Relaxed surfaces of V3Ni10Si (C2/m)

Miller indices refer to the conventional cell with roughly a = 7.0 Å, b = 6.9 Å, c = 12.7 Å, beta = 98.3°. A slab's termination, or an adsorbate's site, needn't be the most stable one. Unless it was free, the lattice is the bulk crystal's, which may come from another functional.

A (001) slab (20 Ni, 2 Si and 6 V atoms), relaxed in r2SCAN:
28
Lattice="4.9338 0 0 -0.1931 4.93 0 0 0 25.3782" pbc="T T F"
Si 3.593 1.289 7.271
Ni 1.127 1.289 7.374
Ni 1.03 3.754 7.415
Ni 3.497 3.754 7.374
Ni 2.518 0.171 9.093
Ni 4.668 2.407 9.093
V 2.209 2.62 9.106
V -0.149 4.888 9.106
Ni 1.127 1.289 10.887
Ni 1.03 3.754 10.882
Ni 3.497 3.754 10.887
Ni 3.594 1.289 10.964
Ni 4.893 0.039 12.689
V 2.414 0.062 12.689
Ni 2.294 2.538 12.689
V 4.773 2.516 12.689
Ni 3.594 1.289 14.414
Ni 1.127 1.289 14.491
Ni 1.03 3.753 14.496
Ni 3.497 3.754 14.491
Ni 2.519 0.17 16.285
Ni 4.669 2.406 16.285
V 2.209 2.62 16.272
V -0.148 4.887 16.272
Ni 1.127 1.288 18.005
Ni 1.031 3.753 17.964
Ni 3.497 3.754 18.005
Si 3.594 1.289 18.108

A (11-2) slab (60 Ni, 6 Si and 18 V atoms, net moment 3.1 μB), relaxed in r2SCAN:
84
Lattice="4.9338 0 0 0.954 15.1941 0 0 0 24.9424" pbc="T T F"
Si 1.254 7.956 7.265
Ni 2.403 1.472 7.439
Ni 4.94 1.457 7.431
Ni 1.179 3.676 7.367
Ni 2.429 5.814 7.4
Ni 2.252 10.065 7.364
V 4.709 10.198 7.442
Ni 1.034 12.266 7.42
Ni 3.457 12.268 7.403
Ni 2.192 14.501 7.377
V 3.651 3.675 7.492
Ni 4.955 5.913 7.467
Ni 3.706 7.984 7.482
V 4.659 14.52 7.462
V 2.313 11.527 9.248
V 1.179 0.666 9.341
V 1.2 4.942 9.314
Ni 3.643 0.718 9.441
Ni 4.856 2.88 9.439
Ni 2.251 7.223 9.421
Ni 1.014 9.338 9.409
Ni 3.486 9.416 9.422
Ni 0.932 13.723 9.418
Ni 3.402 13.692 9.434
Ni 2.398 2.882 9.451
Ni 3.658 5.166 9.466
Si 4.721 7.285 9.454
Ni 4.775 11.523 9.534
Ni 2.277 4.278 11.449
Ni 0.914 6.438 11.361
Si 1.014 10.704 11.41
Ni 2.052 12.824 11.413
Ni 1.101 2.078 11.451
V 3.566 2.098 11.477
Ni 4.744 4.24 11.472
Ni 2.203 8.563 11.484
Ni 4.684 8.642 11.499
Ni 3.449 10.765 11.486
V 4.516 13.021 11.485
Ni 3.318 15.095 11.453
Ni 5.787 15.092 11.46
V 3.381 6.423 11.562
Ni 0.818 12.115 13.443
V 2.121 14.333 13.381
Ni 2.271 1.284 13.494
Ni 4.737 1.322 13.471
V 0.982 3.464 13.465
Ni 3.447 3.484 13.491
Ni 2.184 5.661 13.49
Ni 4.648 5.665 13.482
V 0.985 7.735 13.457
Ni 3.45 7.932 13.53
Ni 2.053 9.991 13.457
Si 4.487 10.053 13.532
Ni 3.299 12.193 13.459
Ni 4.588 14.318 13.582
Ni 0.726 9.233 15.409
Ni 0.89 0.397 15.476
Ni 2.15 2.68 15.491
Ni 4.625 2.683 15.503
Ni 0.905 4.845 15.501
Ni 4.57 7.033 15.524
Ni 2.099 7.064 15.508
Ni 2.016 11.34 15.52
Ni 4.487 11.418 15.533
Ni 3.251 13.533 15.521
Si 5.714 13.471 15.488
V 3.347 0.62 15.629
V 3.369 4.896 15.601
V 3.188 9.229 15.695
V 0.897 1.888 17.45
Ni 2.145 4.09 17.503
Ni 4.542 4.105 17.511
V 0.843 6.237 17.48
Ni 2.044 8.489 17.54
Ni 4.467 8.49 17.522
V 0.792 10.559 17.5
Ni 1.796 12.772 17.46
Ni 5.48 14.843 17.476
Ni 3.073 14.942 17.542
Ni 3.369 1.887 17.576
Ni 3.309 6.255 17.566
Ni 3.249 10.691 17.579
Si 4.247 12.8 17.677

A (111) slab (60 Ni, 6 Si and 18 V atoms, net moment 2 μB), relaxed in r2SCAN:
84
Lattice="4.9338 0 0 1.5332 14.0023 0 0 0 27.5023" pbc="T T F"
Ni 2.378 2.534 7.382
Si 4.839 2.544 7.466
Ni 0.924 0.485 7.607
V 3.384 0.381 7.681
Ni 3.664 12.345 7.965
Ni 6.177 12.35 7.97
Ni 2.388 10.158 8.232
V 4.852 10.139 8.319
Ni 1.143 8.046 8.586
Ni 3.543 8.031 8.592
Ni 2.309 5.864 8.804
V 4.777 5.865 8.918
Ni 1.086 3.714 9.12
Ni 3.549 3.76 9.077
Ni 2.21 1.492 9.519
Ni 4.697 1.514 9.613
V 2.501 13.357 9.694
Ni 4.969 13.407 9.962
Ni 6.059 11.21 10.148
Ni 3.598 11.238 10.162
V 2.323 9.09 10.368
Ni 4.787 9.055 10.468
Ni 1.058 6.909 10.758
Ni 3.541 6.916 10.771
V 2.351 4.886 10.931
Ni 4.795 4.662 11.076
Si 1.031 2.623 11.296
Ni 3.459 2.605 11.375
Ni 2.041 0.461 11.72
Si 4.494 0.439 11.796
Ni 2.254 12.38 12.003
V 4.711 12.185 12.087
Ni 3.509 10.138 12.358
Ni 5.982 10.147 12.361
Ni 2.244 7.986 12.643
V 4.714 7.973 12.678
Ni 3.422 5.811 12.944
Ni 0.953 5.846 12.958
Ni 2.055 3.656 13.138
V 4.523 3.687 13.338
Ni 0.828 1.525 13.543
Ni 3.304 1.551 13.595
Ni 3.538 13.317 13.907
Ni 6.014 13.343 13.959
V 2.318 11.181 14.165
Ni 4.786 11.212 14.364
Ni 5.889 9.022 14.544
Ni 3.419 9.056 14.558
V 2.128 6.895 14.825
Ni 4.598 6.882 14.859
Ni 0.86 4.721 15.142
Ni 3.333 4.73 15.144
V 2.131 2.683 15.416
Ni 4.587 2.488 15.5
Si 0.814 0.427 15.706
Ni 3.268 0.404 15.782
Ni 3.383 12.263 16.127
Si 5.811 12.245 16.206
Ni 2.046 10.205 16.427
V 4.491 9.982 16.571
Ni 3.301 7.952 16.731
Ni 5.784 7.959 16.745
Ni 2.054 5.812 17.034
V 4.519 5.777 17.135
Ni 3.244 3.629 17.34
Ni 0.783 3.658 17.354
Ni 1.873 1.461 17.54
V 4.341 1.51 17.809
Ni 2.145 13.354 17.89
Ni 4.631 13.376 17.984
Ni 3.293 11.108 18.425
Ni 5.756 11.154 18.383
V 2.065 9.003 18.584
Ni 4.532 9.004 18.699
Ni 0.765 6.822 18.917
Ni 3.299 6.836 18.91
V 1.989 4.729 19.183
Ni 4.454 4.71 19.271
Ni 0.664 2.517 19.533
Ni 3.178 2.523 19.537
V 1.924 0.484 19.821
Ni 4.384 0.38 19.895
Si 2.003 12.323 20.037
Ni 4.464 12.334 20.12

A (112) slab (60 Ni, 6 Si and 18 V atoms, net moment 1.6 μB), relaxed in r2SCAN:
84
Lattice="4.9338 0 0 1.7263 16.7835 0 0 0 25.463" pbc="T T F"
Ni 1.171 1.301 7.442
Ni 3.57 1.395 7.407
Ni 2.327 3.487 7.563
V 4.792 3.432 7.724
Ni 1.155 5.645 7.93
Ni 3.556 5.636 7.932
Ni 2.387 7.779 8.136
V 4.853 7.736 8.223
Ni 1.222 9.968 8.449
Ni 3.644 9.965 8.438
Ni 2.446 12.161 8.639
V 4.895 11.992 8.666
Si 6.281 14.188 8.949
Ni 3.81 14.275 8.924
Si 2.796 16.39 9.025
Ni 5.262 16.338 9.095
V 2.369 1.945 9.337
Ni 4.826 1.656 9.487
Ni 1.074 3.968 9.731
Ni 3.552 3.974 9.745
V 2.332 6.185 9.919
Ni 4.8 6.125 10.009
Ni 1.129 8.296 10.262
Ni 3.599 8.319 10.28
V 2.491 10.495 10.369
Ni 4.958 10.471 10.638
Ni 3.732 12.611 10.727
Ni 6.214 12.611 10.821
Ni 2.559 14.816 10.968
Ni 5.025 14.825 11.01
Ni 2.055 0.194 11.115
V 4.522 0.15 11.319
Ni 3.426 2.321 11.53
Ni 0.96 2.362 11.564
Ni 2.252 4.515 11.818
V 4.715 4.488 11.845
Ni 1.06 6.684 12.12
Ni 3.517 6.676 12.112
V 4.715 8.713 12.386
Ni 2.262 8.935 12.358
Ni 3.57 11.021 12.606
Si 6.021 10.964 12.683
Si 2.547 13.188 12.78
Ni 4.998 13.131 12.857
Ni 6.306 15.217 13.105
V 3.853 15.439 13.077
Ni 0.848 0.684 13.343
Ni 3.325 0.693 13.351
V 2.127 2.881 13.618
Ni 4.59 2.854 13.645
Ni 0.948 5.006 13.899
Ni 3.416 5.047 13.933
V 2.319 7.219 14.144
Ni 4.787 7.175 14.348
Ni 1.075 9.336 14.495
Ni 3.543 9.327 14.453
Ni 2.354 11.541 14.642
Ni 4.836 11.541 14.736
Ni 3.61 13.681 14.825
V 6.077 13.657 15.094
Ni 4.969 15.833 15.183
Ni 2.505 15.856 15.201
Ni 2.042 1.244 15.454
V 4.51 1.184 15.544
Ni 0.834 3.401 15.732
Ni 3.29 3.394 15.718
Ni 2.016 5.712 15.976
V 4.473 5.423 16.126
Si 0.838 7.762 16.438
Ni 3.306 7.814 16.368
Ni 4.758 9.877 16.539
Si 2.287 9.964 16.514
Ni 6.122 11.991 16.824
V 3.673 12.16 16.797
Ni 2.412 14.184 17.014
Ni 4.924 14.187 17.025
V 3.715 16.416 17.24
Ni 6.181 16.373 17.327
Ni 0.753 1.724 17.533
Ni 3.286 1.732 17.531
V 2.05 3.936 17.739
Ni 4.515 3.882 17.9
Ni 0.737 6.067 18.021
Ni 3.272 5.974 18.056
